Relaxed structures from a DFT study of the aqueous cleavage of the Si-Si bond of Si(SiH3)2(OH)-SiH3 (a cluster model of silicon) by water; 2 further explicit waters

They can include metastable forms and fragments. Learned potentials proposed many of the starting structures.

The reactants' complex (16 H, 4 O and 4 Si atoms, singlet), relaxed in B3LYP-D4 in a continuum of water:
24
pbc="F F F"
O -1.157 -0.696 0.128
Si -0.391 0.272 -1.008
Si 1.748 0.894 -0.239
Si -0.169 -0.855 -3.063
Si -1.72 2.19 -1.261
O 1.065 -1.108 3.196
O -1.163 0.43 2.683
O 0.356 -2.679 1.071
H -0.635 -1.495 0.43
H 2.608 -0.301 -0.028
H 2.406 1.774 -1.242
H 1.656 1.634 1.048
H -1.498 -1.242 -3.61
H 0.644 -2.09 -2.899
H 0.511 0.028 -4.05
H -1.088 3.096 -2.256
H -1.844 2.914 0.032
H -3.085 1.838 -1.737
H 1.873 -0.592 3.047
H 0.323 -0.465 3.079
H -1.271 0.092 1.765
H -1.005 1.381 2.58
H 0.723 -2.173 1.841
H 1.115 -2.848 0.492

The products' complex (16 H, 4 O and 4 Si atoms, singlet), relaxed in B3LYP-D4 in a continuum of water:
24
pbc="F F F"
O 1.269 0.788 -0.153
Si 0.607 -0.555 -0.871
Si 1.59 -2.474 0.091
Si 0.98 -0.329 -3.179
Si -2.148 2.591 -0.3
O 0.749 0.662 2.551
O -1.595 -0.753 1.99
O -1.033 -0.63 -0.659
H 1.175 0.834 0.828
H 0.995 -3.723 -0.46
H 3.056 -2.516 -0.162
H 1.382 -2.48 1.566
H 0.324 0.899 -3.705
H 0.432 -1.505 -3.908
H 2.438 -0.244 -3.464
H -1.364 2.299 0.922
H -3.264 1.625 -0.43
H -1.277 2.525 -1.497
H 0.636 1.503 3.023
H -0.798 -0.277 2.315
H -1.517 -1.649 2.351
H 1.415 0.175 3.061
H -1.338 -0.727 0.282
H -2.713 3.962 -0.192

An intermediate (16 H, 4 O and 4 Si atoms, singlet), relaxed in B3LYP-D4 in a continuum of water:
24
pbc="F F F"
O 0.558 1.667 -0.165
Si 0.905 0.043 0.185
Si 2.708 -0.453 -1.231
Si 1.325 -0.162 2.495
Si -2.362 -1.355 2.142
O -1.577 -0.139 -2.567
O -0.578 2.092 -2.493
O -0.365 -0.905 -0.292
H 0.073 2.187 0.497
H 3.886 0.393 -0.905
H 3.093 -1.881 -1.085
H 2.323 -0.205 -2.647
H 1.402 -1.594 2.881
H 2.637 0.475 2.798
H 0.285 0.516 3.311
H -1.835 -2.022 3.404
H -2.952 -0.108 2.788
H -3.651 -2.153 1.996
H -2.541 -0.114 -2.446
H -1.072 1.103 -2.601
H -0.079 2.037 -1.613
H 0.085 2.194 -3.2
H -1.071 -1.095 0.473
H -1.199 -0.522 -1.724

An intermediate (16 H, 4 O and 4 Si atoms, singlet), relaxed in B3LYP-D4 in a continuum of water:
24
pbc="F F F"
O -0.756 -0.804 1.274
Si 0.281 -0.49 -0.181
Si 1.103 -2.689 -0.395
Si -1.523 0.062 -1.595
Si 1.821 0.207 -2.08
O -2.201 1.091 2.339
O -0.11 2.388 2.291
O 1.062 0.697 0.835
H -1.325 -1.575 1.136
H 0.954 -3.154 -1.803
H 2.563 -2.736 -0.085
H 0.459 -3.723 0.472
H -1.243 -0.318 -3.011
H -1.726 1.542 -1.588
H -2.846 -0.536 -1.238
H 1.884 -0.77 -3.216
H 3.266 0.432 -1.715
H 1.44 1.5 -2.748
H -2.855 1.419 1.701
H -1.079 1.921 2.374
H 0.294 2.423 3.176
H -1.743 0.302 1.896
H 1.849 1.106 0.446
H 0.433 1.704 1.715
